Relaxed surfaces of Dy3RuPt2Sn3 (P-62m)

Miller indices refer to the conventional cell with roughly a = 7.5 Å, c = 3.9 Å. A slab's termination, or an adsorbate's site, needn't be the most stable one. Unless it was free, the lattice is the bulk crystal's, which may come from another functional.

A (11-21) slab (9 Dy, 6 Pt, 3 Ru and 9 Sn atoms), relaxed in RPBE with the first 9 atoms held:
27
Lattice="8.6418 0 0 -1.7513 8.4625 0 0 0 22.1605" pbc="T T F"
Pt 6.034 0.335 10.398
Pt -0.895 5.977 10.398
Dy 6.215 3.361 10.664
Dy 2.032 6.767 10.664
Sn 3.465 1.512 11.104
Sn 0.778 3.7 11.104
Dy 0.319 0.391 11.23
Sn 5.179 6.36 11.715
Ru 3.426 4.208 11.762
Pt 6.075 3.704 7.906
Pt 2.396 6.699 7.906
Dy 4.503 1.162 8.084
Dy 0.225 4.645 8.084
Sn 7.829 1.497 8.167
Sn -0.121 7.97 8.167
Dy 5.431 6.669 8.641
Sn 3.425 4.206 8.652
Ru 1.74 2.137 9.126
Pt 7.797 2.494 13.096
Pt 0.862 8.141 13.096
Dy 5.594 0.412 13.343
Dy -0.73 5.561 13.343
Dy 2.117 2.6 13.837
Sn 5.24 3.68 14.028
Sn 2.541 5.877 14.028
Ru 5.294 6.502 14.306
Sn 0.075 0.092 14.537

A (11-21) slab (9 Dy, 6 Pt, 3 Ru and 9 Sn atoms), relaxed in RPBE with the first 14 atoms held:
27
Lattice="8.6418 0 0 -1.7513 8.4625 0 0 0 22.1605" pbc="T T F"
Sn 0.075 0.092 6.374
Ru 5.294 6.502 6.604
Sn 5.24 3.68 6.883
Sn 2.541 5.877 6.883
Dy 2.117 2.6 7.074
Dy 5.594 0.412 7.567
Dy -0.73 5.561 7.567
Pt 7.797 2.494 7.815
Pt 0.862 8.141 7.815
Ru 3.426 4.208 9.148
Sn 5.179 6.36 9.195
Dy 0.319 0.391 9.68
Sn 3.465 1.512 9.807
Sn 0.778 3.7 9.807
Dy 6.206 3.367 10.181
Dy 2.039 6.759 10.181
Pt 6.044 0.353 10.506
Pt -0.879 5.99 10.506
Ru 1.749 2.148 11.782
Sn 3.435 4.218 12.243
Dy 5.441 6.682 12.262
Sn 7.832 1.515 12.724
Sn -0.104 7.976 12.724
Dy 4.513 1.175 12.815
Dy 0.236 4.658 12.815
Pt 6.084 3.718 12.96
Pt 2.408 6.711 12.96

A (11-21) slab with C added as an adsorbate (1 C, 9 Dy, 6 Pt, 3 Ru and 9 Sn atoms), relaxed in RPBE with the first 15 atoms held:
28
Lattice="8.6418 0 0 -1.7513 8.4625 0 0 0 22.1605" pbc="T T F"
Pt 6.075 3.704 6.656
Pt 2.396 6.699 6.656
Dy 4.503 1.162 6.834
Dy 0.225 4.645 6.834
Sn 7.829 1.497 6.917
Sn -0.121 7.97 6.917
Sn 3.425 4.206 7.402
Dy 5.431 6.669 7.391
Ru 1.74 2.137 7.876
Pt 6.034 0.335 9.148
Pt -0.895 5.977 9.148
Dy 6.215 3.361 9.414
Dy 2.032 6.767 9.414
Sn 3.465 1.512 9.854
Sn 0.778 3.7 9.854
Dy 0.333 0.409 9.929
Ru 3.379 4.15 10.279
Sn 5.112 6.278 10.302
Pt 7.809 2.438 11.81
Pt 0.805 8.141 11.811
Dy 5.641 0.207 12.139
Dy -0.941 5.565 12.139
Dy 2.147 2.637 12.554
Sn 5.264 3.246 12.677
Sn 2.112 5.813 12.678
Ru 4.739 5.82 12.811
Sn 0.29 0.356 13.413
C 5.817 7.144 13.37
